Relaxed structures: P4/nmm LaOF(101) on F-43m BeS(111)A

3 cells of LaOF(101) on 8 of BeS(111)A, with [10-1] along [10-1]; the film is strained by −2.1% and −2.8% in the plane and +2.8% along its normal. The learned potential PET-MAD placed the film on the substrate, for up to three pairs of terminations. DFT then relaxed up to 6 Å on each side of the interface, with the rest of the substrate held and the rest of the film rigid, and the same atoms of each slab alone.

The interface (64 Be, 36 F, 36 La, 36 O and 64 S atoms), relaxed in r2SCAN+rVV10:
236
Lattice="6.8798 0 0 0 11.9161 0 0 0 56" pbc="T T F"
Be 1.72 2.975 7.432
Be 5.16 8.934 7.432
S 1.72 1.044 7.899
S 5.16 0.992 7.87
S 0.045 3.944 7.892
S 3.393 3.945 7.892
S 1.72 6.95 7.87
S 5.16 7.002 7.899
S 3.485 9.902 7.892
S 6.833 9.902 7.892
Be 5.157 4.962 8.581
Be 1.717 10.921 8.581
Be 3.545 1.925 8.697
Be 6.775 1.925 8.697
Be 1.718 5.085 8.695
Be 0.105 7.883 8.697
Be 3.335 7.883 8.697
Be 5.158 11.043 8.695
S 5.161 4.962 10.69
S 1.721 10.92 10.69
S 0 1.985 10.777
S 3.441 1.986 10.777
S 1.721 4.966 10.776
S 0.001 7.944 10.777
S 3.439 7.943 10.777
S 5.161 10.924 10.776
Be 3.444 0.003 11.451
Be 6.877 0.002 11.452
Be 1.72 2.979 11.459
Be 5.16 2.973 11.452
Be 0.004 5.961 11.451
Be 3.437 5.96 11.452
Be 1.72 8.931 11.452
Be 5.16 8.937 11.459
S 0 0 13.547
S 3.44 0 13.547
S 1.72 2.979 13.547
S 5.16 2.979 13.547
S 0 5.958 13.547
S 3.44 5.958 13.547
S 1.72 8.937 13.547
S 5.16 8.937 13.547
Be 1.72 0.993 14.249
Be 5.16 0.993 14.249
Be 0 3.972 14.249
Be 3.44 3.972 14.249
Be 1.72 6.951 14.249
Be 5.16 6.951 14.249
Be 0 9.93 14.249
Be 3.44 9.93 14.249
S 1.72 0.993 16.356
S 5.16 0.993 16.356
S 0 3.972 16.356
S 3.44 3.972 16.356
S 1.72 6.951 16.356
S 5.16 6.951 16.356
S 0 9.93 16.356
S 3.44 9.93 16.356
Be 0 1.986 17.058
Be 3.44 1.986 17.058
Be 1.72 4.965 17.058
Be 5.16 4.965 17.058
Be 0 7.944 17.058
Be 3.44 7.944 17.058
Be 1.72 10.923 17.058
Be 5.16 10.923 17.058
S 0 1.986 19.164
S 3.44 1.986 19.164
S 1.72 4.965 19.164
S 5.16 4.965 19.164
S 0 7.944 19.164
S 3.44 7.944 19.164
S 1.72 10.923 19.164
S 5.16 10.923 19.164
Be 0 0 19.867
Be 3.44 0 19.867
Be 1.72 2.979 19.867
Be 5.16 2.979 19.867
Be 0 5.958 19.867
Be 3.44 5.958 19.867
Be 1.72 8.937 19.867
Be 5.16 8.937 19.867
S 0 0 21.973
S 3.44 0 21.973
S 1.72 2.979 21.973
S 5.16 2.979 21.973
S 0 5.958 21.973
S 3.44 5.958 21.973
S 1.72 8.937 21.973
S 5.16 8.937 21.973
Be 1.72 0.993 22.675
Be 5.16 0.993 22.675
Be 0 3.972 22.675
Be 3.44 3.972 22.675
Be 1.72 6.951 22.675
Be 5.16 6.951 22.675
Be 0 9.93 22.675
Be 3.44 9.93 22.675
S 1.752 0.944 24.742
S 5.172 1.034 24.738
S 0.003 3.99 24.79
S 3.387 3.996 24.799
S 5.19 6.903 24.801
S 1.767 6.989 24.822
S 3.433 9.917 24.782
S 6.823 9.932 24.771
Be 0.059 1.977 25.378
Be 3.443 2 25.395
Be 0.009 7.942 25.46
Be 1.677 10.857 25.474
Be 5.104 10.991 25.462
Be 5.128 4.903 25.569
Be 1.674 5.049 25.578
Be 3.551 7.947 25.579
S 0.193 1.902 27.432
S 3.408 2.017 27.544
S 4.996 11.203 27.533
Be 1.716 3.157 27.614
S 0.054 7.968 27.578
S 1.567 10.745 27.564
S 5.031 4.753 27.666
S 3.754 7.968 27.688
S 1.598 5.117 27.79
Be 3.123 0.006 28.065
Be 1.95 8.768 28.107
Be 5.358 2.741 28.184
Be 5.363 9.312 28.238
Be 6.518 6.001 28.295
F 2.711 0.136 29.677
O 5.611 2.261 29.687
F 2.056 8.522 29.744
O 5.728 9.758 29.744
La 6.75 0.066 29.859
O 6.149 6.116 29.855
F 2.375 4.01 30.463
La 3.749 6.015 30.494
La 0.013 4.029 30.596
La 6.837 8.075 30.812
La 3.671 2.078 30.897
La 3.67 10.05 30.886
F 1.105 1.788 31.346
O 4.898 0.066 31.451
O 4.811 4.167 31.543
O 4.603 7.962 31.529
F 1.145 10.293 31.519
F 1.394 6.204 31.587
F 0.23 4.039 33.13
O 3.585 2.074 33.208
O 3.586 6.037 33.243
O 3.578 10.045 33.199
F 0.133 8.08 33.258
F 0.152 0.117 33.454
La 4.663 0.096 33.943
La 4.615 4.109 33.945
La 4.565 8.001 33.971
La 1.433 2.062 34.238
La 1.474 6.043 34.209
La 1.426 10.077 34.24
O 2.478 0.099 34.968
F 5.892 2.087 34.973
O 2.478 4.071 34.968
F 5.892 6.06 34.973
O 2.478 8.043 34.968
F 5.892 10.031 34.973
F 4.791 0.099 36.629
O 1.326 2.087 36.633
F 4.791 4.071 36.629
O 1.326 6.059 36.633
F 4.791 8.043 36.629
O 1.326 10.031 36.633
La 2.351 0.108 37.38
La 2.351 4.08 37.38
La 2.351 8.052 37.38
La 6.072 2.077 37.639
La 6.072 6.049 37.639
La 6.072 10.021 37.639
O 0.215 0.099 38.384
F 3.63 2.087 38.389
O 0.215 4.071 38.384
F 3.63 6.06 38.389
O 0.215 8.043 38.384
F 3.63 10.031 38.389
F 2.528 0.099 40.046
O 5.942 2.087 40.049
F 2.528 4.071 40.046
O 5.942 6.059 40.049
F 2.528 8.043 40.046
O 5.942 10.031 40.049
La 0.088 0.108 40.796
La 0.088 4.08 40.796
La 0.088 8.052 40.796
La 3.809 2.077 41.055
La 3.809 6.049 41.055
La 3.809 10.021 41.055
O 4.832 0.099 41.801
F 1.367 2.087 41.806
O 4.832 4.071 41.801
F 1.367 6.06 41.806
O 4.832 8.043 41.801
F 1.367 10.031 41.806
F 0.265 0.099 43.462
O 3.679 2.087 43.466
F 0.265 4.071 43.462
O 3.679 6.059 43.466
F 0.265 8.043 43.462
O 3.679 10.031 43.466
La 4.704 0.099 44.215
La 4.704 4.071 44.215
La 4.704 8.043 44.215
La 1.544 2.083 44.473
La 1.544 6.054 44.473
La 1.544 10.027 44.473
O 2.564 0.101 45.226
F 5.989 2.086 45.246
O 2.564 4.073 45.226
F 5.989 6.058 45.246
O 2.564 8.045 45.226
F 5.989 10.03 45.246
F 4.892 0.1 46.836
F 4.892 4.072 46.836
F 4.892 8.044 46.836
O 1.409 2.087 46.857
O 1.409 6.059 46.857
O 1.409 10.031 46.857
La 2.433 0.1 47.626
La 2.433 4.072 47.626
La 2.433 8.044 47.626
La 6.194 2.088 47.879
La 6.194 6.061 47.879
La 6.194 10.033 47.879
O 0.29 0.101 48.603
F 3.759 2.088 48.593
O 0.29 4.073 48.603
F 3.759 6.06 48.593
O 0.29 8.045 48.603
F 3.759 10.032 48.593

The strained slab of P4/nmm LaOF(101) alone (36 F, 36 La and 36 O atoms), relaxed in r2SCAN+rVV10:
108
Lattice="6.8798 0 0 0 11.9161 0 0 0 32" pbc="T T F"
F 2.403 0.097 6.637
O 5.889 2.082 6.639
F 2.402 4.069 6.637
O 5.889 6.055 6.64
F 2.402 8.041 6.637
O 5.889 10.027 6.64
La 6.859 0.097 7.354
La 6.859 4.069 7.355
La 6.859 8.041 7.355
La 3.73 2.083 7.597
La 3.73 6.055 7.597
La 3.73 10.027 7.597
O 4.756 0.097 8.359
F 1.277 2.083 8.386
O 4.756 4.069 8.359
F 1.277 6.055 8.386
O 4.756 8.041 8.359
F 1.277 10.027 8.386
F 0.183 0.097 9.97
O 3.6 2.083 9.991
F 0.183 4.069 9.97
O 3.6 6.055 9.991
F 0.183 8.041 9.97
O 3.601 10.027 9.991
La 4.628 0.097 10.749
La 4.628 4.069 10.749
La 4.628 8.041 10.749
La 1.458 2.083 11.001
La 1.458 6.055 11.001
La 1.458 10.027 11.001
O 2.488 0.096 11.751
F 5.902 2.084 11.756
O 2.488 4.068 11.751
F 5.902 6.057 11.756
O 2.488 8.04 11.751
F 5.902 10.029 11.756
F 4.801 0.096 13.412
O 1.335 2.084 13.416
F 4.801 4.068 13.412
O 1.335 6.056 13.416
F 4.801 8.04 13.412
O 1.335 10.028 13.416
La 2.361 0.105 14.163
La 2.361 4.077 14.163
La 2.361 8.049 14.163
La 6.082 2.074 14.421
La 6.082 6.046 14.421
La 6.082 10.018 14.421
O 0.225 0.096 15.167
F 3.639 2.084 15.172
O 0.225 4.068 15.167
F 3.639 6.057 15.172
O 0.225 8.04 15.167
F 3.639 10.029 15.172
F 2.538 0.096 16.828
O 5.952 2.084 16.832
F 2.538 4.068 16.828
O 5.952 6.056 16.832
F 2.538 8.04 16.828
O 5.952 10.028 16.832
La 0.098 0.105 17.579
La 0.098 4.077 17.579
La 0.098 8.049 17.579
La 3.819 2.074 17.838
La 3.819 6.046 17.838
La 3.819 10.018 17.838
O 4.842 0.096 18.584
F 1.376 2.084 18.589
O 4.842 4.068 18.584
F 1.376 6.057 18.589
O 4.842 8.04 18.584
F 1.376 10.029 18.589
F 0.275 0.096 20.245
O 3.689 2.084 20.248
F 0.275 4.068 20.245
O 3.689 6.056 20.248
F 0.275 8.04 20.245
O 3.689 10.028 20.248
La 4.714 0.096 20.997
La 4.714 4.068 20.997
La 4.714 8.04 20.997
La 1.554 2.08 21.256
La 1.554 6.052 21.256
La 1.554 10.024 21.256
O 2.574 0.098 22.009
F 5.998 2.083 22.029
O 2.574 4.07 22.009
F 5.998 6.055 22.029
O 2.574 8.042 22.009
F 5.998 10.027 22.029
F 4.901 0.097 23.619
O 1.419 2.084 23.64
F 4.901 4.069 23.619
O 1.419 6.056 23.64
F 4.901 8.041 23.619
O 1.419 10.028 23.64
La 2.443 0.097 24.409
La 2.443 4.069 24.409
La 2.443 8.041 24.409
La 6.204 2.086 24.661
La 6.204 6.058 24.661
La 6.204 10.03 24.661
O 0.3 0.098 25.386
F 3.769 2.085 25.375
O 0.3 4.07 25.386
F 3.769 6.057 25.375
O 0.3 8.042 25.386
F 3.769 10.029 25.375

The interface (64 Be, 36 F, 36 La, 36 O and 64 S atoms), relaxed in r2SCAN+rVV10:
236
Lattice="6.8798 0 0 0 11.9161 0 0 0 56" pbc="T T F"
S 1.736 1 6.669
S 5.148 0.998 6.667
S 3.438 3.955 6.667
S 1.708 6.956 6.667
S 5.176 6.958 6.669
S 6.878 9.913 6.667
Be 3.443 1.986 7.447
Be 0.003 7.944 7.447
Be 0.001 1.561 7.511
Be 2.085 5.174 7.512
Be 4.793 5.174 7.508
Be 3.441 7.519 7.511
Be 1.353 11.132 7.508
Be 5.525 11.132 7.512
S -0.001 2.005 9.53
S 1.702 4.955 9.534
S 5.176 4.955 9.53
S 3.439 7.963 9.53
S 1.736 10.913 9.53
S 5.142 10.913 9.534
S 3.44 1.985 9.556
S 0 7.943 9.556
Be 0 -0.001 10.247
Be 3.438 0.021 10.24
Be 1.738 2.967 10.24
Be 5.141 2.969 10.239
Be 3.44 5.957 10.247
Be 6.878 5.979 10.24
Be 1.701 8.927 10.239
Be 5.178 8.925 10.24
S 0 0 12.337
S 3.44 0 12.337
S 1.72 2.979 12.337
S 5.16 2.979 12.337
S 0 5.958 12.337
S 3.44 5.958 12.337
S 1.72 8.937 12.337
S 5.16 8.937 12.337
Be 1.72 0.993 13.039
Be 5.16 0.993 13.039
Be 0 3.972 13.039
Be 3.44 3.972 13.039
Be 1.72 6.951 13.039
Be 5.16 6.951 13.039
Be 0 9.93 13.039
Be 3.44 9.93 13.039
S 1.72 0.993 15.146
S 5.16 0.993 15.146
S 0 3.972 15.146
S 3.44 3.972 15.146
S 1.72 6.951 15.146
S 5.16 6.951 15.146
S 0 9.93 15.146
S 3.44 9.93 15.146
Be 0 1.986 15.848
Be 3.44 1.986 15.848
Be 1.72 4.965 15.848
Be 5.16 4.965 15.848
Be 0 7.944 15.848
Be 3.44 7.944 15.848
Be 1.72 10.923 15.848
Be 5.16 10.923 15.848
S 0 1.986 17.954
S 3.44 1.986 17.954
S 1.72 4.965 17.954
S 5.16 4.965 17.954
S 0 7.944 17.954
S 3.44 7.944 17.954
S 1.72 10.923 17.954
S 5.16 10.923 17.954
Be 0 0 18.657
Be 3.44 0 18.657
Be 1.72 2.979 18.657
Be 5.16 2.979 18.657
Be 0 5.958 18.657
Be 3.44 5.958 18.657
Be 1.72 8.937 18.657
Be 5.16 8.937 18.657
S 0 0 20.763
S 3.44 0 20.763
S 1.72 2.979 20.763
S 5.16 2.979 20.763
S 0 5.958 20.763
S 3.44 5.958 20.763
S 1.72 8.937 20.763
S 5.16 8.937 20.763
Be 1.72 0.993 21.465
Be 5.16 0.993 21.465
Be 0 3.972 21.465
Be 3.44 3.972 21.465
Be 1.72 6.951 21.465
Be 5.16 6.951 21.465
Be 0 9.93 21.465
Be 3.44 9.93 21.465
S 5.161 0.998 23.547
S 1.722 6.95 23.543
S 1.715 0.958 23.579
S 3.437 3.996 23.584
S 6.855 3.998 23.597
S 5.2 6.918 23.564
S 0.051 9.936 23.605
S 3.425 9.973 23.553
Be 3.475 7.965 24.093
Be 0.01 1.994 24.209
Be 3.421 1.992 24.196
Be 5.181 10.911 24.208
Be 1.713 4.983 24.271
Be 0.024 7.95 24.277
Be 5.124 4.957 24.428
Be 1.739 10.926 24.514
S 3.509 7.985 26.096
S 0.025 1.997 26.285
S 3.383 2.004 26.264
S 5.192 10.885 26.282
S 1.701 5.026 26.429
S 0.065 7.932 26.43
Be 1.698 3.028 26.598
Be 5.197 8.911 26.583
S 5.057 4.929 26.701
Be 6.793 5.936 26.829
S 1.755 10.927 26.823
Be 3.667 0.119 27.206
Be 5.14 2.622 27.22
Be 6.65 0.125 27.283
Be 3.304 6.296 27.288
Be 1.964 8.719 27.312
S 5.145 0.987 28.558
S 2.508 7.396 28.789
O 0.038 3.64 30.467
O 6.761 7.62 30.524
F 3.448 5.446 30.646
F 3.425 9.719 30.615
O 0.106 11.532 30.581
F 3.328 1.706 30.698
La 0.977 5.642 31.224
La 0.992 1.647 31.341
La 0.988 9.56 31.303
La 4.69 7.601 31.507
La 4.749 3.621 31.566
La 4.751 11.579 31.556
O 5.787 1.642 32.314
O 5.788 5.614 32.284
F 2.242 7.579 32.304
O 5.757 9.588 32.299
F 2.235 3.655 32.358
F 2.295 11.579 32.362
F 1.19 1.646 33.932
O 4.615 3.631 33.936
F 1.19 5.632 33.923
O 4.592 7.599 33.919
F 1.192 9.579 33.909
O 4.621 11.579 33.944
La 5.638 1.645 34.716
La 5.643 5.626 34.677
La 5.634 9.582 34.685
La 2.465 3.642 34.942
La 2.465 7.599 34.946
La 2.47 11.574 34.944
O 3.499 1.646 35.694
F 0.033 3.634 35.699
O 3.499 5.618 35.694
F 0.033 7.606 35.699
O 3.499 9.59 35.694
F 0.033 11.578 35.699
F 5.812 1.645 37.355
O 2.346 3.634 37.359
F 5.812 5.617 37.355
O 2.346 7.606 37.359
F 5.812 9.589 37.355
O 2.346 11.578 37.359
La 3.371 1.654 38.106
La 3.371 5.626 38.106
La 3.371 9.598 38.106
La 0.213 3.624 38.365
La 0.213 7.596 38.365
La 0.213 11.568 38.365
O 1.236 1.646 39.11
F 4.65 3.634 39.115
O 1.236 5.618 39.11
F 4.65 7.606 39.115
O 1.236 9.59 39.11
F 4.65 11.578 39.115
F 3.549 1.645 40.772
O 0.083 3.634 40.775
F 3.549 5.617 40.772
O 0.083 7.606 40.775
F 3.549 9.589 40.772
O 0.083 11.578 40.775
La 1.108 1.654 41.522
La 1.108 5.626 41.522
La 1.108 9.598 41.522
La 4.829 3.624 41.781
La 4.829 7.596 41.781
La 4.829 11.568 41.781
O 5.853 1.646 42.527
F 2.387 3.634 42.532
O 5.853 5.618 42.527
F 2.387 7.606 42.532
O 5.853 9.59 42.527
F 2.387 11.578 42.532
F 1.286 1.645 44.188
O 4.7 3.634 44.192
F 1.286 5.617 44.188
O 4.7 7.606 44.192
F 1.286 9.589 44.188
O 4.7 11.578 44.192
La 5.724 1.646 44.941
La 5.724 5.618 44.941
La 5.724 9.59 44.941
La 2.565 3.629 45.199
La 2.565 7.601 45.199
La 2.565 11.573 45.199
O 3.585 1.648 45.952
F 0.129 3.632 45.972
O 3.585 5.62 45.952
F 0.129 7.605 45.972
O 3.585 9.592 45.952
F 0.129 11.576 45.972
F 5.912 1.647 47.562
O 2.429 3.633 47.583
F 5.912 5.619 47.562
O 2.429 7.605 47.583
F 5.912 9.591 47.562
O 2.429 11.577 47.583
La 3.454 1.647 48.352
La 3.454 5.619 48.352
La 3.454 9.591 48.352
La 0.335 3.635 48.604
La 0.335 7.607 48.604
La 0.335 11.579 48.604
O 1.31 1.647 49.329
F 4.78 3.634 49.319
O 1.31 5.619 49.329
F 4.78 7.606 49.319
O 1.31 9.591 49.329
F 4.78 11.578 49.319
